Relaxed structures: R-3m Bi2Te3(0001) on Pm-3m CsBr(110)

10 cells of Bi2Te3(0001) on 6 of CsBr(110), with [10-10] along [1-11]; the film is strained by −2.8% and −4.8% in the plane and +4.3% along its normal. The learned potential PET-MAD placed the film on the substrate, for up to three pairs of terminations. DFT then relaxed up to 6 Å on each side of the interface, with the rest of the substrate held and the rest of the film rigid, and the same atoms of each slab alone.

The interface (60 Bi, 36 Br, 36 Cs and 90 Te atoms), relaxed in r2SCAN+rVV10:
222
Lattice="4.2709 6.04 0 -17.0836 12.0799 0 0 0 64" pbc="T T F"
Cs -4.271 3.019 7.724
Cs 0 3.019 7.724
Br -6.407 6.035 7.71
Br -2.136 6.035 7.71
Br 2.135 6.035 7.71
Cs -12.812 9.059 7.724
Cs -8.542 9.059 7.724
Cs -4.271 9.059 7.724
Br -14.949 12.075 7.71
Br -10.678 12.075 7.71
Br -6.407 12.075 7.71
Cs -12.812 15.099 7.724
Br -2.144 3.018 10.728
Br 2.127 3.018 10.728
Cs -8.531 6.049 10.734
Cs -4.26 6.049 10.734
Cs 0.011 6.049 10.734
Br -10.686 9.058 10.728
Br -6.415 9.058 10.728
Br -2.144 9.058 10.728
Cs -17.073 12.089 10.734
Cs -12.802 12.089 10.734
Cs -8.531 12.089 10.734
Br -10.686 15.098 10.728
Cs -4.271 3.02 13.764
Cs 0 3.02 13.764
Br -6.406 6.04 13.764
Br -2.135 6.04 13.764
Br 2.135 6.04 13.764
Cs -12.813 9.06 13.764
Cs -8.542 9.06 13.764
Cs -4.271 9.06 13.764
Br -14.948 12.08 13.764
Br -10.677 12.08 13.764
Br -6.406 12.08 13.764
Cs -12.813 15.1 13.764
Cs 0 0 16.784
Br -2.135 3.02 16.784
Br 2.135 3.02 16.784
Cs -8.542 6.04 16.784
Cs -4.271 6.04 16.784
Cs 0 6.04 16.784
Br -10.677 9.06 16.784
Br -6.406 9.06 16.784
Br -2.135 9.06 16.784
Cs -12.813 12.08 16.784
Cs -8.542 12.08 16.784
Br -10.677 15.1 16.784
Cs 0.003 3.038 19.825
Br -6.411 6.027 19.824
Br -2.135 6.041 19.839
Br 2.116 6.045 19.805
Cs -4.263 9.047 19.817
Cs -12.81 9.066 19.836
Cs -8.553 9.058 19.816
Cs -0.002 9.06 19.836
Br -14.933 12.072 19.806
Br -10.682 12.083 19.826
Br -6.395 12.086 19.81
Cs -12.815 15.082 19.832
Cs 4.261 6.031 22.685
Br -6.423 9.053 22.749
Br -2.104 3.048 22.827
Cs -4.3 6.022 22.829
Cs -8.508 12.115 22.759
Cs -4.267 12.058 22.828
Cs -0.004 6.074 22.874
Br -2.147 9.036 22.881
Br -10.667 9.084 22.881
Cs -12.815 12.052 22.862
Br -14.946 15.087 22.857
Br -10.699 15.084 22.866
Te -3.123 2.452 26.41
Te 0.736 4.257 26.431
Te -6.514 4.889 26.426
Te -2.664 6.693 26.443
Te -9.948 7.282 26.437
Te -6.094 9.101 26.421
Te -13.36 9.7 26.404
Te -12.938 13.943 26.433
Te -9.527 11.507 26.465
Te -16.766 12.127 26.493
Bi -1.69 4.454 28.206
Bi 2.117 6.282 28.23
Bi -5.116 6.891 28.23
Bi -1.24 8.703 28.221
Bi -8.498 9.28 28.231
Bi -4.684 11.101 28.216
Bi -11.973 11.7 28.218
Bi -8.103 13.528 28.227
Bi -15.342 14.139 28.247
Bi -11.489 15.919 28.222
Te -0.708 2.231 30.344
Te -4.123 4.646 30.344
Te -0.291 6.458 30.324
Te -7.534 7.062 30.337
Te -10.953 9.481 30.343
Te -7.111 11.293 30.324
Te -14.375 11.897 30.333
Te -10.525 13.702 30.342
Te -13.938 16.13 30.344
Te -3.693 8.876 30.363
Bi -3.136 2.417 32.452
Bi 0.708 4.229 32.452
Bi -6.553 4.833 32.452
Bi -2.709 6.645 32.452
Bi -9.969 7.249 32.452
Bi -6.126 9.061 32.452
Bi -13.386 9.665 32.452
Bi -9.542 11.477 32.452
Bi -16.803 12.081 32.452
Bi -12.959 13.893 32.452
Te -1.721 4.418 34.253
Te 2.122 6.23 34.253
Te -5.138 6.834 34.253
Te -1.294 8.646 34.253
Te -8.555 9.25 34.253
Te -4.711 11.062 34.253
Te -11.972 11.666 34.253
Te -8.128 13.478 34.253
Te -15.388 14.082 34.253
Te -11.544 15.894 34.253
Te -0.695 2.246 37.399
Te -4.111 4.662 37.399
Te -0.268 6.474 37.399
Te -7.528 7.078 37.399
Te -3.684 8.89 37.399
Te -10.945 9.494 37.399
Te -7.101 11.306 37.399
Te -14.362 11.909 37.399
Te -10.518 13.722 37.399
Te -13.935 16.137 37.399
Bi -3.121 2.437 39.197
Bi 0.723 4.249 39.197
Bi -6.538 4.853 39.197
Bi -2.694 6.665 39.197
Bi -9.955 7.269 39.197
Bi -6.111 9.081 39.197
Bi -13.371 9.685 39.197
Bi -9.527 11.497 39.197
Bi -16.788 12.101 39.197
Bi -12.944 13.913 39.197
Te -1.705 4.439 41.318
Te 2.139 6.251 41.318
Te -5.122 6.855 41.318
Te -1.278 8.667 41.318
Te -8.539 9.271 41.318
Te -4.695 11.083 41.318
Te -11.955 11.687 41.318
Te -8.112 13.499 41.318
Te -15.372 14.103 41.318
Te -11.528 15.915 41.318
Bi -0.716 2.216 43.438
Bi -4.133 4.632 43.438
Bi -0.289 6.444 43.438
Bi -7.549 7.048 43.438
Bi -3.705 8.86 43.438
Bi -10.966 9.464 43.438
Bi -7.122 11.276 43.438
Bi -14.383 11.88 43.438
Bi -10.539 13.692 43.438
Bi -13.956 16.108 43.438
Te -3.145 2.405 45.238
Te 0.699 4.217 45.238
Te -6.562 4.821 45.238
Te -2.718 6.633 45.238
Te -9.979 7.237 45.238
Te -6.135 9.049 45.238
Te -13.395 9.653 45.238
Te -9.551 11.465 45.238
Te -16.812 12.069 45.238
Te -12.968 13.881 45.238
Te -1.691 4.46 48.385
Te 2.153 6.272 48.385
Te -5.108 6.876 48.385
Te -1.264 8.688 48.385
Te -8.525 9.292 48.385
Te -4.681 11.104 48.385
Te -11.941 11.708 48.385
Te -8.098 13.52 48.385
Te -15.358 14.124 48.385
Te -11.514 15.936 48.385
Bi -0.701 2.235 50.183
Bi -4.118 4.651 50.183
Bi -0.274 6.463 50.183
Bi -7.534 7.067 50.183
Bi -3.691 8.879 50.183
Bi -10.951 9.483 50.183
Bi -7.107 11.295 50.183
Bi -14.368 11.899 50.183
Bi -10.524 13.711 50.183
Bi -13.941 16.127 50.183
Te -3.132 2.419 52.295
Te 0.712 4.231 52.295
Te -6.548 4.835 52.295
Te -2.705 6.647 52.295
Te -9.965 7.251 52.295
Te -6.121 9.063 52.295
Te -13.382 9.667 52.295
Te -9.538 11.479 52.295
Te -16.799 12.083 52.295
Te -12.955 13.895 52.295
Bi -1.719 4.415 54.431
Bi 2.125 6.227 54.431
Bi -5.136 6.831 54.431
Bi -1.292 8.643 54.431
Bi -8.552 9.247 54.431
Bi -4.708 11.059 54.431
Bi -11.969 11.663 54.431
Bi -8.125 13.475 54.431
Bi -15.386 14.079 54.431
Bi -11.542 15.891 54.431
Te -0.734 2.183 56.222
Te -4.151 4.599 56.222
Te -0.307 6.411 56.222
Te -7.568 7.015 56.222
Te -3.724 8.827 56.222
Te -10.984 9.431 56.222
Te -7.141 11.243 56.222
Te -14.401 11.847 56.222
Te -10.557 13.659 56.222
Te -13.974 16.075 56.222

The strained slab of R-3m Bi2Te3(0001) alone (60 Bi and 90 Te atoms), relaxed in r2SCAN+rVV10:
150
Lattice="4.2709 6.04 0 -17.0836 12.0799 0 0 0 43.2" pbc="T T F"
Te -3.104 2.461 6.697
Te 0.74 4.273 6.697
Te -6.521 4.877 6.697
Te -2.677 6.689 6.697
Te -9.937 7.293 6.697
Te -6.094 9.105 6.697
Te -13.354 9.709 6.697
Te -9.51 11.521 6.697
Te -16.771 12.125 6.697
Te -12.927 13.937 6.697
Bi -1.691 4.458 8.487
Bi 2.153 6.27 8.487
Bi -5.108 6.874 8.487
Bi -1.264 8.686 8.487
Bi -8.524 9.29 8.487
Bi -4.681 11.102 8.487
Bi -11.941 11.706 8.487
Bi -8.097 13.518 8.487
Bi -15.358 14.122 8.487
Bi -11.514 15.934 8.487
Te -0.709 2.226 10.62
Te -4.126 4.642 10.62
Te -0.282 6.454 10.62
Te -7.542 7.058 10.62
Te -3.699 8.87 10.62
Te -10.959 9.474 10.62
Te -7.115 11.286 10.62
Te -14.376 11.89 10.62
Te -10.532 13.702 10.62
Te -13.949 16.118 10.62
Bi -3.141 2.409 12.733
Bi 0.703 4.221 12.733
Bi -6.557 4.825 12.733
Bi -2.714 6.637 12.733
Bi -9.974 7.241 12.733
Bi -6.13 9.053 12.733
Bi -13.391 9.657 12.733
Bi -9.547 11.469 12.733
Bi -16.808 12.073 12.733
Bi -12.964 13.885 12.733
Te -1.726 4.41 14.534
Te 2.118 6.221 14.534
Te -5.143 6.826 14.534
Te -1.299 8.637 14.534
Te -8.559 9.242 14.534
Te -4.716 11.054 14.534
Te -11.976 11.658 14.534
Te -8.132 13.47 14.534
Te -15.393 14.074 14.534
Te -11.549 15.885 14.534
Te -0.699 2.237 17.68
Te -4.116 4.653 17.68
Te -0.272 6.465 17.68
Te -7.533 7.069 17.68
Te -3.689 8.881 17.68
Te -10.949 9.485 17.68
Te -7.106 11.297 17.68
Te -14.366 11.901 17.68
Te -10.522 13.713 17.68
Te -13.939 16.129 17.68
Bi -3.126 2.428 19.478
Bi 0.718 4.24 19.478
Bi -6.542 4.844 19.478
Bi -2.699 6.656 19.478
Bi -9.959 7.26 19.478
Bi -6.115 9.072 19.478
Bi -13.376 9.676 19.478
Bi -9.532 11.488 19.478
Bi -16.793 12.092 19.478
Bi -12.949 13.904 19.478
Te -1.71 4.431 21.599
Te 2.134 6.242 21.599
Te -5.127 6.847 21.599
Te -1.283 8.659 21.599
Te -8.543 9.262 21.599
Te -4.7 11.075 21.599
Te -11.96 11.679 21.599
Te -8.116 13.491 21.599
Te -15.377 14.095 21.599
Te -11.533 15.907 21.599
Bi -0.72 2.207 23.718
Bi -4.137 4.623 23.718
Bi -0.293 6.435 23.718
Bi -7.554 7.039 23.718
Bi -3.71 8.851 23.718
Bi -10.971 9.455 23.718
Bi -7.127 11.267 23.718
Bi -14.387 11.871 23.718
Bi -10.543 13.683 23.718
Bi -13.96 16.099 23.718
Te -3.15 2.396 25.519
Te 0.694 4.208 25.519
Te -6.566 4.812 25.519
Te -2.723 6.624 25.519
Te -9.983 7.228 25.519
Te -6.139 9.04 25.519
Te -13.4 9.644 25.519
Te -9.556 11.456 25.519
Te -16.817 12.06 25.519
Te -12.973 13.872 25.519
Te -1.696 4.452 28.666
Te 2.148 6.264 28.666
Te -5.113 6.868 28.666
Te -1.269 8.68 28.666
Te -8.529 9.284 28.666
Te -4.685 11.096 28.666
Te -11.946 11.7 28.666
Te -8.102 13.512 28.666
Te -15.363 14.116 28.666
Te -11.519 15.928 28.666
Bi -0.706 2.227 30.464
Bi -4.122 4.643 30.464
Bi -0.278 6.455 30.464
Bi -7.539 7.059 30.464
Bi -3.695 8.871 30.464
Bi -10.956 9.475 30.464
Bi -7.112 11.287 30.464
Bi -14.372 11.891 30.464
Bi -10.529 13.703 30.464
Bi -13.945 16.119 30.464
Te -3.136 2.41 32.576
Te 0.708 4.222 32.576
Te -6.553 4.826 32.576
Te -2.709 6.638 32.576
Te -9.97 7.242 32.576
Te -6.126 9.054 32.576
Te -13.387 9.658 32.576
Te -9.543 11.47 32.576
Te -16.803 12.074 32.576
Te -12.959 13.886 32.576
Bi -1.723 4.406 34.712
Bi 2.12 6.218 34.712
Bi -5.14 6.822 34.712
Bi -1.296 8.634 34.712
Bi -8.557 9.238 34.712
Bi -4.713 11.05 34.712
Bi -11.973 11.654 34.712
Bi -8.13 13.466 34.712
Bi -15.39 14.07 34.712
Bi -11.546 15.882 34.712
Te -0.739 2.174 36.503
Te -4.156 4.59 36.503
Te -0.312 6.402 36.503
Te -7.572 7.006 36.503
Te -3.728 8.818 36.503
Te -10.989 9.422 36.503
Te -7.145 11.234 36.503
Te -14.406 11.838 36.503
Te -10.562 13.65 36.503
Te -13.979 16.066 36.503
